Relaxed structures: P42/mnm FeGa3(001) on Pa-3 RuSe2(100)

1 cell of FeGa3(001) on 1 of RuSe2(100), with [010] along [010]; the film is strained by −3.4% and −3.4% in the plane and +3.9% along its normal. The learned potential PET-MAD placed the film on the substrate, for up to three pairs of terminations. DFT then relaxed up to 6 Å on each side of the interface, with the rest of the substrate held and the rest of the film rigid, and the same atoms of each slab alone.

The interface (14 Fe, 42 Ga, 16 Ru and 32 Se atoms), relaxed in r2SCAN+rVV10:
104
Lattice="5.9569 0 0 0 5.9569 0 0 0 60.48" pbc="T T F"
Se 5.226 0.703 6.568
Se 3.707 3.687 6.566
Ru 5.888 2.888 7.388
Ru 3.046 5.866 7.39
Se 2.259 2.216 7.898
Se 0.719 5.192 7.9
Se 5.238 2.257 9.534
Se 3.7 5.235 9.535
Ru 0.002 0.006 10.229
Ru 2.982 2.984 10.228
Se 2.253 0.734 10.946
Se 0.727 3.71 10.945
Se 5.243 0.714 12.499
Se 3.692 3.692 12.499
Ru 2.978 0 13.213
Ru 0 2.978 13.213
Se 2.264 2.264 13.927
Se 0.714 5.243 13.927
Se 5.243 2.264 15.478
Se 3.692 5.243 15.478
Ru 0 0 16.192
Ru 2.978 2.978 16.192
Se 2.264 0.714 16.906
Se 0.714 3.692 16.906
Se 5.243 0.714 18.456
Se 3.692 3.692 18.456
Ru 2.978 0 19.17
Ru 0 2.978 19.17
Se 2.264 2.264 19.884
Se 0.714 5.243 19.884
Se 5.243 2.264 21.435
Se 3.692 5.243 21.435
Ru 0 0 22.149
Ru 2.978 2.978 22.149
Se 2.264 0.714 22.863
Se 0.714 3.692 22.863
Se 5.245 0.71 24.422
Se 3.693 3.69 24.413
Ru 0.002 2.972 25.126
Ru 2.98 5.952 25.126
Se 2.252 2.251 25.793
Se 0.726 5.236 25.837
Se 5.248 2.271 27.414
Se 3.702 5.251 27.43
Ru 2.974 2.968 28.05
Ru 0.024 0.017 28.177
Se 2.285 0.737 28.846
Se 0.751 3.723 28.847
Ga 5.318 0.905 30.321
Ga 3.552 3.322 30.275
Ga 0.753 2.973 31.81
Ga 3.488 5.83 31.997
Fe 4.494 2.052 32.287
Fe 2.962 3.602 32.456
Ga 2.646 1.823 33.907
Ga 4.782 3.872 33.886
Ga 5.74 0.815 33.964
Ga 1.683 4.837 34.039
Ga 3.707 5.819 35.647
Fe 1.641 0.776 35.661
Ga 0.717 2.834 35.676
Fe 5.769 4.901 35.662
Ga 5.735 0.803 37.245
Ga 1.663 4.883 37.259
Ga 2.771 1.893 37.413
Ga 4.639 3.775 37.408
Fe 4.627 1.913 39.014
Ga 0.729 2.832 39.006
Fe 2.785 3.758 39.01
Ga 3.715 5.81 39.008
Ga 2.771 1.893 40.611
Ga 4.649 3.775 40.607
Ga 5.74 0.796 40.775
Ga 1.669 4.883 40.764
Fe 1.65 0.779 42.368
Ga 0.734 2.84 42.364
Fe 5.76 4.894 42.366
Ga 3.703 5.815 42.364
Ga 5.735 0.803 43.956
Ga 1.663 4.883 43.97
Ga 2.771 1.893 44.124
Ga 4.639 3.775 44.119
Fe 4.627 1.913 45.725
Ga 0.729 2.832 45.717
Fe 2.785 3.758 45.721
Ga 3.715 5.81 45.719
Ga 2.771 1.893 47.321
Ga 4.649 3.775 47.318
Ga 5.74 0.796 47.486
Ga 1.669 4.883 47.474
Fe 1.638 0.768 49.08
Ga 0.726 2.836 49.074
Fe 5.774 4.906 49.082
Ga 3.704 5.815 49.081
Ga 5.723 0.819 50.712
Ga 1.684 4.853 50.713
Ga 2.706 1.835 50.849
Ga 4.71 3.837 50.855
Fe 4.534 2.005 52.41
Fe 2.878 3.661 52.408
Ga 0.728 2.832 52.644
Ga 3.705 5.811 52.65
Ga 5.808 0.729 53.899
Ga 1.597 4.94 53.894

The strained slab of P42/mnm FeGa3(001) alone (14 Fe and 42 Ga atoms), relaxed in r2SCAN+rVV10:
56
Lattice="5.9569 0 0 0 5.9569 0 0 0 38.4" pbc="T T F"
Ga 5.812 0.664 7.716
Ga 1.58 4.897 7.718
Ga 0.719 2.78 8.873
Ga 3.696 5.76 8.874
Fe 4.515 1.963 9.179
Fe 2.879 3.599 9.179
Ga 2.674 1.759 10.695
Ga 4.722 3.804 10.694
Ga 5.716 0.765 10.879
Ga 1.678 4.798 10.878
Fe 1.639 0.723 12.491
Ga 0.723 2.783 12.503
Fe 5.755 4.839 12.49
Ga 3.695 5.756 12.496
Ga 5.728 0.747 14.079
Ga 1.657 4.826 14.092
Ga 2.764 1.837 14.246
Ga 4.633 3.718 14.242
Fe 4.62 1.857 15.848
Ga 0.723 2.775 15.84
Fe 2.779 3.701 15.844
Ga 3.708 5.753 15.842
Ga 2.764 1.836 17.444
Ga 4.643 3.718 17.441
Ga 5.734 0.739 17.608
Ga 1.663 4.826 17.597
Fe 1.644 0.723 19.201
Ga 0.727 2.783 19.198
Fe 5.754 4.837 19.2
Ga 3.697 5.759 19.198
Ga 5.728 0.747 20.789
Ga 1.657 4.826 20.803
Ga 2.764 1.837 20.957
Ga 4.633 3.718 20.953
Fe 4.62 1.857 22.558
Ga 0.723 2.775 22.551
Fe 2.779 3.701 22.554
Ga 3.708 5.753 22.552
Ga 2.764 1.836 24.155
Ga 4.643 3.718 24.152
Ga 5.734 0.739 24.319
Ga 1.663 4.826 24.308
Fe 1.631 0.712 25.914
Ga 0.72 2.779 25.907
Fe 5.768 4.849 25.915
Ga 3.698 5.758 25.915
Ga 5.716 0.762 27.545
Ga 1.677 4.797 27.547
Ga 2.699 1.778 27.683
Ga 4.704 3.78 27.688
Fe 4.527 1.949 29.244
Fe 2.871 3.604 29.242
Ga 0.722 2.775 29.477
Ga 3.698 5.754 29.484
Ga 5.801 0.672 30.733
Ga 1.591 4.884 30.728

The interface (14 Fe, 42 Ga, 16 Ru and 32 Se atoms), relaxed in r2SCAN+rVV10:
104
Lattice="5.9569 0 0 0 5.9569 0 0 0 60.48" pbc="T T F"
Se 5.226 0.703 6.558
Se 3.707 3.687 6.556
Ru 5.888 2.888 7.378
Ru 3.046 5.866 7.38
Se 2.259 2.216 7.888
Se 0.719 5.192 7.89
Se 5.238 2.257 9.524
Se 3.7 5.235 9.525
Ru 0.002 0.006 10.219
Ru 2.982 2.984 10.218
Se 2.253 0.734 10.936
Se 0.727 3.71 10.935
Se 5.243 0.714 12.489
Se 3.692 3.692 12.489
Ru 2.978 0 13.203
Ru 0 2.978 13.203
Se 2.264 2.264 13.917
Se 0.714 5.243 13.917
Se 5.243 2.264 15.468
Se 3.692 5.243 15.468
Ru 0 0 16.182
Ru 2.978 2.978 16.182
Se 2.264 0.714 16.896
Se 0.714 3.692 16.896
Se 5.243 0.714 18.446
Se 3.692 3.692 18.446
Ru 2.978 0 19.16
Ru 0 2.978 19.16
Se 2.264 2.264 19.874
Se 0.714 5.243 19.874
Se 5.243 2.264 21.425
Se 3.692 5.243 21.425
Ru 0 0 22.139
Ru 2.978 2.978 22.139
Se 2.264 0.714 22.852
Se 0.714 3.692 22.852
Se 5.243 0.713 24.403
Se 3.692 3.69 24.412
Ru 0.001 2.974 25.116
Ru 2.978 5.952 25.116
Se 2.255 2.259 25.827
Se 0.728 5.23 25.782
Se 5.235 2.273 27.42
Se 3.69 5.252 27.404
Ru 0.007 5.948 28.039
Ru 2.957 2.998 28.167
Se 2.231 0.746 28.836
Se 0.695 3.716 28.834
Ga 5.387 0.341 30.265
Ga 3.622 3.88 30.313
Ga 2.233 5.947 31.805
Ga 5.454 2.847 31.989
Fe 4.449 5.027 32.277
Fe 0.023 0.618 32.446
Ga 4.164 0.891 33.878
Ga 0.339 4.796 33.897
Ga 1.301 1.856 34.029
Ga 3.206 3.788 33.956
Ga 5.237 2.835 35.65
Fe 1.345 3.75 35.649
Fe 3.174 1.919 35.651
Ga 2.269 5.809 35.663
Ga 1.327 1.896 37.25
Ga 3.204 3.781 37.236
Ga 4.294 0.788 37.404
Ga 0.219 4.877 37.399
Fe 0.202 0.774 39.001
Ga 5.233 2.83 38.998
Fe 4.314 4.889 39.005
Ga 2.254 5.801 38.999
Ga 4.294 0.788 40.602
Ga 0.219 4.867 40.599
Ga 1.327 1.89 40.755
Ga 3.197 3.776 40.766
Fe 3.18 1.909 42.359
Ga 5.241 2.825 42.355
Fe 1.338 3.756 42.357
Ga 2.26 5.813 42.356
Ga 3.204 3.781 43.947
Ga 1.327 1.896 43.961
Ga 4.294 0.788 44.115
Ga 0.219 4.877 44.11
Fe 0.202 0.774 45.712
Ga 5.233 2.83 45.708
Fe 4.314 4.889 45.716
Ga 2.254 5.801 45.71
Ga 4.294 0.788 47.313
Ga 0.219 4.867 47.309
Ga 1.327 1.89 47.466
Ga 3.197 3.776 47.477
Fe 3.169 1.92 49.063
Ga 5.238 2.824 49.075
Fe 1.351 3.741 49.074
Ga 2.232 5.823 49.081
Ga 1.294 1.887 50.722
Ga 3.205 3.82 50.692
Ga 4.288 0.798 50.782
Ga 0.287 4.788 50.856
Fe 4.423 4.98 52.338
Fe 0.184 0.732 52.463
Ga 4.699 2.688 52.686
Ga 2.359 5.858 52.737
Ga 1.172 2.437 53.694
Ga 0.208 4.774 53.915

The strained slab of P42/mnm FeGa3(001) alone (14 Fe and 42 Ga atoms), relaxed in r2SCAN+rVV10:
56
Lattice="5.9569 0 0 0 5.9569 0 0 0 38.4" pbc="T T F"
Ga 0.333 4.839 7.678
Ga 2.661 3.886 7.82
Ga 5.245 2.693 8.883
Ga 2.39 0.255 8.958
Fe 4.365 4.832 9.09
Fe 0.152 0.617 9.248
Ga 4.29 0.778 10.713
Ga 0.3 4.783 10.755
Ga 1.302 1.841 10.9
Ga 3.223 3.73 10.877
Fe 3.201 1.857 12.496
Ga 5.253 2.77 12.492
Fe 1.348 3.707 12.492
Ga 2.296 5.758 12.481
Ga 1.345 1.838 14.093
Ga 3.222 3.723 14.079
Ga 4.312 0.73 14.247
Ga 0.237 4.819 14.242
Fe 0.22 0.716 15.844
Ga 5.251 2.772 15.84
Fe 4.332 4.831 15.848
Ga 2.272 5.743 15.842
Ga 4.312 0.73 17.445
Ga 0.237 4.809 17.441
Ga 1.345 1.832 17.598
Ga 3.215 3.718 17.609
Fe 3.198 1.851 19.201
Ga 5.259 2.767 19.198
Fe 1.356 3.698 19.2
Ga 2.277 5.755 19.198
Ga 1.345 1.838 20.803
Ga 3.222 3.723 20.79
Ga 4.312 0.73 20.958
Ga 0.237 4.819 20.953
Fe 0.22 0.716 22.555
Ga 5.251 2.772 22.551
Fe 4.332 4.831 22.559
Ga 2.272 5.743 22.553
Ga 4.312 0.73 24.155
Ga 0.237 4.809 24.152
Ga 1.345 1.832 24.308
Ga 3.215 3.718 24.32
Fe 3.187 1.862 25.906
Ga 5.256 2.766 25.918
Fe 1.369 3.683 25.917
Ga 2.25 5.765 25.924
Ga 3.223 3.762 27.535
Ga 4.306 0.74 27.625
Ga 1.312 1.829 27.565
Ga 0.305 4.73 27.699
Fe 4.441 4.922 29.18
Fe 0.202 0.674 29.305
Ga 4.717 2.63 29.529
Ga 2.377 5.8 29.58
Ga 1.19 2.379 30.537
Ga 0.226 4.716 30.758
